Relaxed structures from a DFT study of Si at the Σ9 (221)[1-10] symmetric tilt grain boundary in fcc Cu

They can include metastable forms and reference structures, such as a clean host or a free molecule. Learned potentials proposed many of the starting structures, and made any amorphous part.

A bicrystal and its third vector (Cu159Si), relaxed in r2SCAN:
160
Lattice="5.0567 7.5851 -0.0028 -5.0567 7.5851 -0.0025 -0.0008 -0.0084 24.3275" pbc="T T T"
Cu 0.017 0.87 0.544
Cu -2.511 8.454 0.544
Cu 0.016 8.454 0.544
Cu 2.544 8.455 0.544
Cu -1.248 2.918 1.049
Cu 1.281 2.917 1.049
Cu -1.248 10.502 1.049
Cu 1.28 10.502 1.048
Cu -2.512 5.091 1.559
Cu 0.017 5.091 1.557
Cu 2.545 5.087 1.562
Cu 0.016 12.672 1.559
Cu -3.777 7.144 2.219
Cu -1.248 7.146 2.223
Cu 1.281 7.144 2.217
Cu 3.809 7.143 2.218
Cu 0.015 1.677 2.857
Cu -2.513 9.261 2.86
Cu 0.015 9.261 2.86
Cu 2.545 9.262 2.857
Cu -1.249 3.812 3.383
Cu 1.28 3.81 3.383
Cu -1.249 11.395 3.386
Cu 1.279 11.396 3.383
Cu -2.514 5.903 3.99
Cu 0.016 5.903 3.987
Cu 2.543 5.902 3.99
Cu 0.015 13.487 3.988
Cu -3.778 7.993 4.616
Cu -1.25 7.995 4.625
Cu 1.279 7.993 4.618
Cu 3.807 7.992 4.617
Cu 0.014 2.535 5.184
Cu -2.515 10.122 5.189
Cu 0.015 10.122 5.189
Cu 2.543 10.12 5.184
Cu -1.251 4.645 5.769
Cu 1.279 4.642 5.772
Cu -1.251 12.228 5.771
Cu 1.277 12.227 5.772
Cu -2.518 6.728 6.399
Cu 0.016 6.728 6.396
Cu 2.542 6.728 6.398
Cu 0.013 14.313 6.395
Cu -3.78 8.839 6.972
Cu -1.251 8.843 6.985
Cu 1.278 8.839 6.974
Cu 3.805 8.839 6.976
Cu 0.011 3.385 7.545
Cu 2.542 10.97 7.545
Cu -2.515 10.968 7.556
Cu 0.012 10.968 7.556
Cu -1.252 5.474 8.176
Cu 1.283 5.468 8.188
Cu -1.252 13.056 8.184
Cu 1.269 13.053 8.188
Cu -5.045 7.566 8.781
Cu -2.517 7.567 8.783
Cu 0.012 7.567 8.78
Cu 2.54 7.566 8.781
Cu -1.253 2.116 9.308
Cu 1.263 2.111 9.299
Cu -1.253 9.699 9.32
Cu 1.288 9.697 9.299
Cu -2.519 4.234 9.949
Cu 0.013 4.234 9.946
Cu 2.555 4.233 9.995
Cu -0.004 11.818 9.992
Cu -3.776 6.296 10.603
Cu -1.253 6.291 10.598
Cu 1.269 6.296 10.601
Cu 3.803 6.31 10.603
Cu 0.009 0.87 11.12
Cu -2.516 8.457 11.14
Cu 0.01 8.456 11.14
Cu 2.542 8.455 11.12
Cu -1.253 2.92 11.62
Cu 1.268 2.916 11.619
Si -1.253 10.443 11.614
Cu 1.282 10.502 11.619
Cu -2.514 6.683 12.714
Cu 0.006 6.683 12.712
Cu 2.535 6.702 12.709
Cu 0.015 14.287 12.707
Cu -1.254 12.213 13.126
Cu -1.254 4.638 13.233
Cu 1.262 4.65 13.226
Cu 1.287 12.236 13.226
Cu 0.008 2.465 13.723
Cu -2.512 10.05 13.695
Cu 0.006 10.05 13.695
Cu 2.542 10.051 13.723
Cu -3.78 8.001 14.378
Cu -1.253 7.988 14.394
Cu 1.273 8.001 14.381
Cu 3.803 7.996 14.387
Cu -2.518 5.883 15.035
Cu 0.011 5.883 15.032
Cu 2.546 5.874 15.012
Cu 0.004 13.459 15.009
Cu 1.276 3.744 15.544
Cu -1.253 11.335 15.527
Cu 1.275 11.329 15.544
Cu -1.253 3.747 15.561
Cu -2.515 9.247 16.142
Cu 0.011 9.247 16.142
Cu 0.01 1.655 16.15
Cu 2.541 9.24 16.15
Cu -3.784 7.149 16.781
Cu 1.28 7.149 16.778
Cu 3.805 7.147 16.783
Cu -1.252 7.151 16.791
Cu 2.542 5.02 17.346
Cu 0.012 12.605 17.344
Cu -2.518 5.021 17.358
Cu 0.014 5.021 17.355
Cu -1.251 2.913 17.94
Cu 1.277 2.914 17.931
Cu -1.251 10.502 17.928
Cu 1.277 10.499 17.931
Cu 0.013 0.828 18.558
Cu -2.517 8.415 18.554
Cu 0.015 8.415 18.554
Cu 2.541 8.413 18.558
Cu -3.781 6.306 19.141
Cu -1.251 6.306 19.143
Cu 1.279 6.306 19.138
Cu 3.806 6.304 19.138
Cu -2.515 4.178 19.715
Cu 0.014 4.178 19.712
Cu 2.542 4.179 19.709
Cu 0.014 11.764 19.707
Cu -1.25 2.086 20.347
Cu 1.278 2.088 20.342
Cu -1.25 9.674 20.338
Cu 1.279 9.673 20.342
Cu -5.043 7.58 20.94
Cu -2.514 7.582 20.94
Cu 0.014 7.582 20.94
Cu 2.543 7.58 20.943
Cu -1.249 5.448 21.473
Cu 1.28 5.448 21.469
Cu -1.249 13.031 21.467
Cu 1.279 13.033 21.469
Cu 0.016 3.33 22.114
Cu -2.513 10.916 22.111
Cu 0.015 10.916 22.111
Cu 2.543 10.915 22.114
Cu -3.777 8.86 22.765
Cu -1.249 8.861 22.767
Cu 1.28 8.86 22.767
Cu 3.808 8.861 22.769
Cu -2.514 6.693 23.279
Cu 0.017 6.693 23.276
Cu 2.545 6.691 23.281
Cu 0.015 14.276 23.279
Cu -1.248 4.647 23.785
Cu 1.281 4.644 23.783
Cu -1.248 12.229 23.783
Cu 1.279 12.229 23.783

A bicrystal and its third vector (Cu79Si), relaxed in r2SCAN:
80
Lattice="5.0567 0 -0.0006 2.5284 7.5851 -0.0047 -0.0028 -0.0142 24.3162" pbc="T T T"
Cu 2.535 0.87 0.544
Cu 5.06 0.871 0.543
Cu 1.269 2.918 1.046
Cu 3.797 2.918 1.048
Cu 2.534 5.09 1.559
Cu 5.062 5.09 1.558
Cu 3.798 7.146 2.216
Cu 6.326 7.145 2.217
Cu 2.534 1.677 2.858
Cu 5.061 1.677 2.857
Cu 3.798 3.813 3.383
Cu 6.326 3.812 3.38
Cu 2.535 5.904 3.988
Cu 5.06 5.904 3.988
Cu 1.269 0.411 4.621
Cu 3.798 0.408 4.62
Cu 2.534 2.538 5.184
Cu 5.061 2.537 5.183
Cu 3.797 4.643 5.774
Cu 6.326 4.645 5.764
Cu 2.535 6.728 6.396
Cu 5.059 6.728 6.396
Cu 1.269 1.26 6.981
Cu 3.797 1.258 6.969
Cu 2.53 3.39 7.549
Cu 5.063 3.39 7.549
Cu 3.796 5.465 8.197
Cu 6.325 5.477 8.177
Cu 2.532 7.572 8.774
Cu 5.06 7.573 8.774
Cu 1.267 2.121 9.312
Cu 3.796 2.119 9.287
Cu 2.514 4.244 9.989
Cu 5.076 4.244 9.989
Cu 3.794 6.301 10.597
Cu 6.322 6.336 10.589
Cu 2.524 0.882 11.137
Cu 5.066 0.882 11.136
Si 1.266 2.872 11.61
Cu 3.794 2.923 11.615
Cu 2.524 6.692 12.707
Cu 5.058 6.692 12.706
Cu 6.319 4.616 13.143
Cu 3.791 4.661 13.228
Cu 2.522 2.454 13.689
Cu 5.063 2.454 13.689
Cu 1.264 0.393 14.395
Cu 3.792 0.415 14.378
Cu 2.517 5.869 15.014
Cu 5.066 5.868 15.013
Cu 1.264 3.739 15.529
Cu 3.792 3.734 15.531
Cu 2.526 1.653 16.138
Cu 5.058 1.653 16.137
Cu 3.792 7.136 16.775
Cu 6.32 7.144 16.773
Cu 2.528 5.01 17.34
Cu 5.057 5.01 17.339
Cu 1.264 2.907 17.924
Cu 3.792 2.906 17.922
Cu 2.528 0.821 18.547
Cu 5.057 0.821 18.546
Cu 3.792 6.295 19.131
Cu 6.321 6.297 19.129
Cu 2.529 4.169 19.7
Cu 5.056 4.169 19.7
Cu 1.264 2.081 20.334
Cu 3.793 2.079 20.332
Cu 0.001 -0.012 20.931
Cu 2.528 -0.012 20.931
Cu 3.793 5.436 21.46
Cu 6.321 5.437 21.459
Cu 2.53 3.321 22.105
Cu 5.056 3.321 22.104
Cu 1.265 1.268 22.76
Cu 3.793 1.266 22.758
Cu 2.53 6.683 23.266
Cu 5.057 6.683 23.265
Cu 3.794 4.637 23.774
Cu 6.322 4.637 23.773

A bicrystal and its third vector (Cu39Si), relaxed in r2SCAN:
40
Lattice="2.5284 0 0.0003 0 7.5851 -0.0103 0.0027 -0.033 24.3014" pbc="T T T"
Cu 0.005 0.868 0.543
Cu 1.27 2.918 1.045
Cu 0.006 5.088 1.56
Cu 1.27 7.144 2.22
Cu 0.006 1.675 2.856
Cu 1.27 3.812 3.382
Cu 0.006 5.902 3.99
Cu 1.27 0.405 4.623
Cu 0.006 2.534 5.18
Cu 1.27 4.64 5.77
Cu 0.006 6.717 6.403
Cu 1.27 1.258 6.971
Cu 0.005 3.387 7.545
Cu 1.27 5.453 8.204
Cu 0.005 7.571 8.762
Cu 1.269 2.124 9.29
Cu 0.005 4.238 10.061
Cu 1.27 6.342 10.579
Cu 0.004 0.884 11.139
Si 1.268 2.848 11.619
Cu 0.01 6.668 12.697
Cu 1.277 4.607 13.143
Cu 0.009 2.424 13.655
Cu 1.275 0.367 14.382
Cu 0.011 5.827 14.988
Cu 1.275 3.7 15.507
Cu 0.011 1.621 16.12
Cu 1.276 7.1 16.757
Cu 0.011 4.972 17.319
Cu 1.276 2.871 17.906
Cu 0.011 0.786 18.526
Cu 1.276 6.26 19.111
Cu 0.012 4.136 19.681
Cu 1.276 2.048 20.314
Cu 0.012 7.543 20.9
Cu 1.276 5.402 21.44
Cu 0.012 3.289 22.087
Cu 1.276 1.236 22.745
Cu 0.012 6.651 23.241
Cu 1.276 4.604 23.758
